Relaxed structures from a DFT study of the aqueous cleavage of the Si-Ge bond of SiH2(GeH3)-GeH3 (a cluster model of SiGe) by HF; 3 further explicit waters

They can include metastable forms and fragments. Learned potentials proposed many of the starting structures.

The reactants' complex (1 F, 2 Ge, 15 H, 3 O and 1 Si atoms, singlet), relaxed in B3LYP-D4 in a continuum of water:
22
pbc="F F F"
Ge -1.876 -1.063 1.634
Si -0.258 -1.822 0.045
Ge -0.914 -1.222 -2.175
F 3.143 0.94 0.499
O -0.365 2.122 -0.207
O 1.847 1.362 -1.497
O 0.938 1.49 2.142
H -1.276 -0.993 3.055
H -3.092 -2.011 1.669
H -2.379 0.346 1.259
H -0.114 -3.301 0.143
H 1.065 -1.22 0.354
H 0.312 -1.122 -3.11
H -1.885 -2.267 -2.763
H -1.626 0.146 -2.179
H 1.767 1.21 1.703
H 1.702 0.558 -2.023
H -1.148 1.569 -0.347
H 2.621 1.088 -0.368
H 0.952 1.615 -1.126
H 0.617 0.697 2.6
H -0.031 1.879 0.691

The products' complex (1 F, 2 Ge, 15 H, 3 O and 1 Si atoms, singlet), relaxed in B3LYP-D4 in a continuum of water:
22
pbc="F F F"
Ge 1.034 -1.938 -0.264
Si -0.944 -1.296 0.907
Ge 1.575 1.726 2.392
F -0.402 -1.112 2.478
O -1.867 -1.596 -1.38
O -1.136 0.543 -2.881
O 0.419 1.981 -1.118
H 1.412 -0.897 -1.337
H 2.229 -2.077 0.704
H 0.837 -3.294 -0.973
H -1.483 0.051 0.635
H -1.972 -2.342 1.087
H 1.692 1.073 3.78
H 2.459 2.986 2.343
H 0.112 2.121 2.127
H -1.655 -0.81 -1.949
H 2.037 0.735 1.311
H -2.834 -1.601 -1.307
H -1.874 1.103 -3.168
H -0.609 1.107 -2.263
H -0.091 2.213 -0.325
H 1.061 1.324 -0.799

An intermediate (1 F, 2 Ge, 15 H, 3 O and 1 Si atoms, singlet), relaxed in B3LYP-D4 in a continuum of water:
22
pbc="F F F"
Ge 0.799 -2.814 -0.197
Si 1.543 -0.399 -0.439
Ge 0.851 0.09 1.804
F 2.033 1.382 -0.703
O -1.984 1.755 0.209
O -0.026 2.977 -0.691
O -2.284 -0.57 -0.797
H -0.753 -2.972 0.018
H 1.362 -3.696 0.97
H 1.031 -3.74 -1.444
H 0.612 -0.254 -1.591
H 2.957 -0.789 -0.687
H -0.582 -0.427 2.078
H 0.867 1.587 2.204
H 1.766 -0.65 2.812
H -1.123 2.261 -0.19
H -2.061 0.8 -0.182
H -1.868 1.67 1.172
H 0.785 2.398 -0.73
H -0.195 3.267 -1.601
H -1.824 -1.287 -0.323
H -1.907 -0.59 -1.692

An intermediate (1 F, 2 Ge, 15 H, 3 O and 1 Si atoms, singlet), relaxed in B3LYP-D4 in a continuum of water:
22
pbc="F F F"
Ge -1.143 0.686 1.509
Si 0.844 2.014 1.387
Ge 0.237 1.239 -2.248
F 1.374 2.054 2.956
O 0.445 -1.807 -1.397
O -2.021 -2.397 -0.815
O 1.842 -1.82 0.799
H -1.908 0.577 0.18
H -0.782 -0.737 1.986
H -2.08 1.309 2.567
H 1.978 1.419 0.649
H 0.633 3.439 1.052
H 0.264 2.209 -0.978
H -1.089 1.851 -2.875
H 1.265 2.083 -3.121
H 2.503 -1.109 0.776
H -0.51 -2.064 -1.151
H 0.402 -0.792 -1.734
H 1.249 -1.58 1.531
H -2.39 -1.632 -0.341
H -2.106 -3.139 -0.195
H 0.993 -1.806 -0.537
